Relaxed structures from a DFT study of a free-standing 0.68 nm thick (100) film of Mo3Al (Pm-3n); 5 atomic layers, both faces Al/Mo-terminated

They can include metastable forms, forms that only their symmetry keeps from distorting, and reference structures, such as a clean host or a free molecule. Many lattices were held, and may come from another functional.

A bulk crystal (Mo3Al), relaxed in r2SCAN with the lattice free:
{"group": "Pm-3n", "cell": {"a": 4.95}, "sites": [["Al", "2a", 0, 0, 0], ["Mo", "6c", 0, 0.5, 0.25]]}

A bulk crystal (Mo3Al), relaxed in PBEsol with the lattice free:
{"group": "Pm-3n", "cell": {"a": 4.92}, "sites": [["Al", "2a", 0, 0, 0], ["Mo", "6c", 0, 0.5, 0.25]]}

A bulk crystal (Mo3Al), relaxed in RPBE with the lattice free:
{"group": "Pm-3n", "cell": {"a": 4.99}, "sites": [["Al", "2a", 0, 0, 0], ["Mo", "6c", 0, 0.5, 0.25]]}

A film (3 Al and 8 Mo atoms), relaxed in PBEsol:
11
Lattice="4.9501 0 0 0 4.9501 0 0 0 20" pbc="T T F"
Al 0 0 7.457
Mo 2.475 1.186 7.742
Mo 2.475 3.764 7.742
Mo 0 2.475 8.702
Mo 1.216 0 10
Mo 3.734 0 10
Al 2.475 2.475 10
Mo 0 2.475 11.298
Mo 2.475 1.186 12.258
Mo 2.475 3.764 12.258
Al 0 0 12.543

A film (3 Al and 8 Mo atoms), relaxed in r2SCAN:
11
Lattice="4.9501 0 0 0 4.9501 0 0 0 20" pbc="T T F"
Al 0 0 7.441
Mo 2.475 1.185 7.714
Mo 2.475 3.765 7.714
Mo 0 2.475 8.687
Mo 1.214 0 10
Mo 3.736 0 10
Al 2.475 2.475 10
Mo 0 2.475 11.313
Mo 2.475 1.185 12.286
Mo 2.475 3.765 12.286
Al 0 0 12.559
